Relaxed crystal structures

Mg2ZnN2 (I4/mmm), relaxed in r2SCANh:
{"group": "I4/mmm", "cell": {"a": 3.122, "c": 12.126}, "sites": [["Mg", "4e", 0, 0, 0.3272], ["Zn", "2a", 0, 0, 0], ["N", "4e", 0, 0, 0.1502]]}

Mg2ZnP2 (P3m1), relaxed in r2SCANh:
{"group": "P3m1", "cell": {"a": 4.017, "c": 6.542}, "sites": [["Mg", "1a", 0, 0, 0], ["Mg", "1c", "2/3", "1/3", 0.3591], ["Zn", "1b", "1/3", "2/3", 0.6329], ["P", "1b", "1/3", "2/3", 0.2265], ["P", "1c", "2/3", "1/3", 0.7493]]}

LiZnAlP2 (I212121), relaxed in r2SCANh:
{"group": "I2_12_12_1", "cell": {"a": 5.657, "b": 5.557, "c": 11.117}, "sites": [["Zn", "4c", 0, 0.25, 0.1205], ["Al", "4c", 0, 0.25, 0.6274], ["Li", "4c", 0, 0.25, 0.3689], ["P", "4a", 0.7422, 0, 0.25], ["P", "4b", 0.25, 0.9919, 0]]}

Zn3Si2P6H4 (I-42d), relaxed in r2SCANh:
{"group": "I-42d", "cell": {"a": 5.435, "c": 33.002}, "sites": [["Zn", "4b", 0, 0, 0.5], ["Zn", "8c", 0, 0, 0.1669], ["Si", "8c", 0, 0, 0.3376], ["P", "8d", 0.2554, 0.25, 0.125], ["P", "16e", 0.2795, 0.7521, 0.0466], ["H", "16e", 0.1625, 0.9401, 0.0247]]}

Zn3Si2As6H4 (I-42d), relaxed in r2SCANh:
{"group": "I-42d", "cell": {"a": 5.654, "c": 34.431}, "sites": [["Zn", "4b", 0, 0, 0.5], ["Zn", "8c", 0, 0, 0.1671], ["Si", "8c", 0, 0, 0.3376], ["As", "8d", 0.2504, 0.25, 0.125], ["As", "16e", 0.2799, 0.7486, 0.0466], ["H", "16e", 0.1585, 0.9421, 0.0245]]}

Zn3Si2As6H4 (Fdd2), relaxed in r2SCANh:
{"group": "Fdd2", "cell": {"a": 24.345, "b": 7.97, "c": 11.395}, "sites": [["Zn", "8a", 0, 0, 0.5], ["Zn", "16b", 0.327, 0.0059, 0.503], ["Si", "16b", 0.3404, 0.0083, 0.0033], ["As", "16b", 0.9911, 0.2683, 0.1429], ["As", "16b", 0.3442, 0.2514, 0.1182], ["As", "16b", 0.6668, 0.2373, 0.1243], ["H", "16b", 0.9812, 0.1087, 0.0765], ["H", "16b", 0.2959, 0.2057, 0.1942]]}

LiZn2Ga5P8H4 (I-4m2), relaxed in r2SCANh:
{"group": "I-4m2", "cell": {"a": 7.827, "c": 11.194}, "sites": [["Li", "2a", 0, 0, 0], ["Zn", "4e", 0, 0, 0.2443], ["Ga", "2c", 0, 0.5, 0.25], ["Ga", "8g", 0.2532, 0.2532, 0], ["P", "8i", 0.2287, 0, 0.381], ["P", "8i", 0.254, 0, 0.8764], ["H", "8i", 0.3855, 0, 0.3209]]}

Zn3Ge2As4P2H4 (I-42d), relaxed in r2SCANh:
{"group": "I-42d", "cell": {"a": 5.617, "c": 34.608}, "sites": [["Zn", "4b", 0, 0, 0.5], ["Zn", "8c", 0, 0, 0.1639], ["Ge", "8c", 0, 0, 0.3384], ["P", "8d", 0.2487, 0.25, 0.125], ["As", "16e", 0.2732, 0.7391, 0.0467], ["H", "16e", 0.1483, 0.9354, 0.0256]]}

Ca2Mg3ZnP4 (P-3m1), relaxed in r2SCANh:
{"group": "P-3m1", "cell": {"a": 8.35, "c": 6.918}, "sites": [["Ca", "1a", 0, 0, 0], ["Ca", "3e", 0.5, 0, 0], ["Mg", "6i", 0.1687, 0.8313, 0.6315], ["Zn", "2d", "1/3", "2/3", 0.363], ["P", "6i", 0.1698, 0.8302, 0.2555], ["P", "2d", "1/3", "2/3", 0.7432]]}

Zn2Si5P4H4 (I-42d), relaxed in r2SCANh:
{"group": "I-42d", "cell": {"a": 5.4, "c": 33.399}, "sites": [["Si", "4b", 0, 0, 0.5], ["P", "8c", 0, 0, 0.1678], ["P", "8c", 0, 0, 0.3358], ["Zn", "8d", 0.2359, 0.25, 0.125], ["Si", "16e", 0.2704, 0.7409, 0.0453], ["H", "16e", 0.1232, 0.9127, 0.0215]]}

Zn3Si2As6H4 (I212121), relaxed in r2SCANh:
{"group": "I2_12_12_1", "cell": {"a": 5.78, "b": 5.549, "c": 34.722}, "sites": [["Zn", "4c", 0, 0.25, 0.299], ["Zn", "4c", 0.5, 0.25, 0.3831], ["Zn", "4c", 0.5, 0.75, 0.4618], ["Si", "4c", 0, 0.75, 0.3838], ["Si", "4c", 0, 0.25, 0.4608], ["As", "4a", 0.8028, 0, 0.25], ["As", "8d", 0.2281, 0.0064, 0.3448], ["As", "8d", 0.2382, 0.503, 0.4225], ["As", "4b", 0.25, 0.985, 0], ["H", "8d", 0.3466, 0.81, 0.3227], ["H", "8d", 0.3718, 0.6616, 0.2687]]}
